Relaxed structures: SiBiSe3

In SiBiSe3, one Si atom in 6 was replaced by Al or In. All runs used one cell of 30 atoms, in which the atoms and the lattice relaxed.

SiBiSe3 (R-3), relaxed in r2SCAN+D3(BJ):
{"group": "R-3", "cell": {"a": 6.794, "c": 20.505}, "sites": [["Bi", "6c", 0, 0, 0.1669], ["Se", "18f", 0.0017, 0.3204, 0.5909], ["Si", "6c", 0, 0, 0.4441]]}

SiBiSe3 (R-3), relaxed in rVV10:
{"group": "R-3", "cell": {"a": 6.926, "c": 20.279}, "sites": [["Bi", "6c", 0, 0, 0.1675], ["Se", "18f", 0.0036, 0.3208, 0.5936], ["Si", "6c", 0, 0, 0.4428]]}

SiBiSe3 (R-3), relaxed in r2SCAN+rVV10:
{"group": "R-3", "cell": {"a": 6.797, "c": 20.519}, "sites": [["Bi", "6c", 0, 0, 0.167], ["Se", "18f", 0.0016, 0.3206, 0.591], ["Si", "6c", 0, 0, 0.4441]]}

Al substituting for Si in SiBiSe3 (R-3), 1 in 6, relaxed in r2SCAN+D3(BJ):
30
Lattice="-6.7889 0 0 3.3945 5.8794 0 0 0 -20.4002" pbc="T T T"
Se -1.075 2.035 -18.849
Se 2.17 3.931 -18.849
Se -1.095 5.793 -18.849
Si 0 3.92 -18.13
Bi 0 0 -16.974
Bi -3.394 1.96 -16.985
Si 0 3.92 -15.835
Se 1.096 2.045 -15.117
Se -2.171 3.908 -15.117
Se 1.075 5.806 -15.117
Se -4.615 0.004 -12.098
Se -1.09 1.88 -12.098
Se -4.478 3.995 -12.098
Si 0 0 -11.411
Bi -3.394 1.96 -10.172
Bi 0 3.92 -10.168
Al 0 0 -8.956
Se 1.148 1.991 -8.348
Se -2.244 3.89 -8.348
Se 1.096 5.878 -8.348
Se -4.485 0.081 -5.278
Se -1.222 1.954 -5.278
Se -4.476 3.844 -5.278
Si -3.394 1.96 -4.563
Bi 0 0 -3.41
Bi 0 3.92 -3.421
Si -3.394 1.96 -2.268
Se -2.312 0.08 -1.547
Se -5.563 1.962 -1.547
Se -2.308 3.837 -1.547

Al substituting for Si in SiBiSe3 (R-3), 1 in 6, relaxed in rVV10:
30
Lattice="-6.9185 0 0 3.4593 5.9916 0 0 0 -20.2369" pbc="T T T"
Se -1.082 2.07 -18.756
Se 2.208 4.019 -18.756
Se -1.125 5.894 -18.756
Si 0 3.994 -18.016
Bi -3.459 1.997 -16.867
Bi 0 0 -16.832
Si 0 3.994 -15.693
Se 1.126 2.094 -14.952
Se -2.208 3.969 -14.952
Se 1.082 5.919 -14.952
Se -4.708 0.014 -12.055
Se -1.117 1.907 -12.055
Se -4.552 4.07 -12.055
Si 0 0 -11.334
Bi -3.459 1.997 -10.086
Bi 0 3.994 -10.099
Al 0 0 -8.859
Se 1.158 2.027 -8.23
Se -2.283 3.976 -8.23
Se 1.125 5.981 -8.23
Se -4.563 0.082 -5.279
Se -1.249 1.999 -5.279
Se -4.566 3.91 -5.279
Si -3.459 1.997 -4.542
Bi 0 0 -3.382
Bi 0 3.994 -3.38
Si -3.459 1.997 -2.219
Se -2.351 0.089 -1.477
Se -5.666 1.991 -1.477
Se -2.361 3.911 -1.477

Al substituting for Si in SiBiSe3 (R-3), 1 in 6, relaxed in r2SCAN+rVV10:
30
Lattice="-6.7918 0 0 3.3959 5.8819 0 0 0 -20.4161" pbc="T T T"
Se -1.076 2.034 -18.864
Se 2.172 3.933 -18.864
Se -1.097 5.797 -18.864
Si 0 3.921 -18.144
Bi 0 0 -16.986
Bi -3.396 1.961 -16.999
Si 0 3.921 -15.846
Se 1.097 2.045 -15.127
Se -2.174 3.909 -15.127
Se 1.076 5.81 -15.127
Se -4.616 0.004 -12.109
Se -1.091 1.883 -12.109
Se -4.481 3.995 -12.109
Si 0 0 -11.418
Bi -3.396 1.961 -10.18
Bi 0 3.921 -10.177
Al 0 0 -8.96
Se 1.149 1.994 -8.353
Se -2.243 3.889 -8.353
Se 1.094 5.88 -8.353
Se -4.489 0.08 -5.284
Se -1.221 1.955 -5.284
Se -4.479 3.847 -5.284
Si -3.396 1.961 -4.568
Bi 0 0 -3.413
Bi 0 3.921 -3.424
Si -3.396 1.961 -2.271
Se -2.313 0.079 -1.548
Se -5.567 1.964 -1.548
Se -2.308 3.84 -1.548

In substituting for Si in SiBiSe3 (R-3), 1 in 6, spin-polarized, relaxed in r2SCAN+D3(BJ):
30
Lattice="-6.8266 0 0 3.4133 5.912 0 0 0 -20.4533" pbc="T T T"
Se -1.074 2.049 -18.892
Se 2.176 3.957 -18.892
Se -1.101 5.818 -18.892
Si 0 3.941 -18.181
Bi 0 0 -17.025
Bi -3.413 1.971 -17.041
Si 0 3.941 -15.89
Se 1.102 2.064 -15.18
Se -2.177 3.925 -15.18
Se 1.074 5.835 -15.18
Se -4.643 0.007 -12.164
Se -1.098 1.888 -12.164
Se -4.499 4.017 -12.164
Si 0 0 -11.569
Bi -3.413 1.971 -10.204
Bi 0 3.941 -10.21
In 0 0 -8.971
Se 1.245 2.165 -8.343
Se -2.161 3.752 -8.343
Se 0.916 5.908 -8.343
Se -4.519 0.092 -5.251
Se -1.234 1.953 -5.251
Se -4.488 3.867 -5.251
Si -3.413 1.971 -4.548
Bi 0 0 -3.379
Bi 0 3.941 -3.409
Si -3.413 1.971 -2.258
Se -2.337 0.082 -1.541
Se -5.587 1.983 -1.541
Se -2.316 3.847 -1.541

In substituting for Si in SiBiSe3 (R-3), 1 in 6, spin-polarized, relaxed in rVV10:
30
Lattice="-6.9581 0 0 3.479 6.0259 0 0 0 -20.2802" pbc="T T T"
Se -1.081 2.084 -18.794
Se 2.214 4.048 -18.794
Se -1.134 5.919 -18.794
Si 0 4.017 -18.063
Bi 0 0 -16.877
Bi -3.479 2.009 -16.92
Si 0 4.017 -15.744
Se 1.135 2.115 -15.011
Se -2.215 3.985 -15.011
Se 1.079 5.951 -15.011
Se -4.737 0.017 -12.119
Se -1.126 1.915 -12.119
Se -4.575 4.094 -12.119
Si 0 0 -11.494
Bi -3.479 2.009 -10.114
Bi 0 4.017 -10.142
In 0 0 -8.855
Se 1.265 2.216 -8.22
Se -2.192 3.823 -8.22
Se 0.928 6.013 -8.22
Se -4.598 0.094 -5.246
Se -1.261 1.997 -5.246
Se -4.578 3.936 -5.246
Si -3.479 2.009 -4.521
Bi 0 4.017 -3.363
Bi 0 0 -3.343
Si -3.479 2.009 -2.203
Se -2.377 0.091 -1.464
Se -5.691 2.013 -1.464
Se -2.369 3.922 -1.464

In substituting for Si in SiBiSe3 (R-3), 1 in 6, spin-polarized, relaxed in r2SCAN+rVV10:
30
Lattice="-6.8285 0 0 3.4142 5.9136 0 0 0 -20.462" pbc="T T T"
Se -1.076 2.048 -18.902
Se 2.178 3.958 -18.902
Se -1.102 5.821 -18.902
Si 0 3.942 -18.189
Bi 0 0 -17.031
Bi -3.414 1.971 -17.048
Si 0 3.942 -15.895
Se 1.103 2.063 -15.184
Se -2.179 3.927 -15.184
Se 1.076 5.838 -15.184
Se -4.642 0.006 -12.169
Se -1.099 1.89 -12.169
Se -4.502 4.017 -12.169
Si 0 0 -11.57
Bi -3.414 1.971 -10.206
Bi 0 3.942 -10.213
In 0 0 -8.972
Se 1.246 2.166 -8.343
Se -2.161 3.751 -8.343
Se 0.915 5.91 -8.343
Se -4.522 0.091 -5.258
Se -1.232 1.952 -5.258
Se -4.489 3.871 -5.258
Si -3.414 1.971 -4.554
Bi 0 0 -3.382
Bi 0 3.942 -3.413
Si -3.414 1.971 -2.261
Se -2.337 0.08 -1.542
Se -5.591 1.984 -1.542
Se -2.315 3.849 -1.542
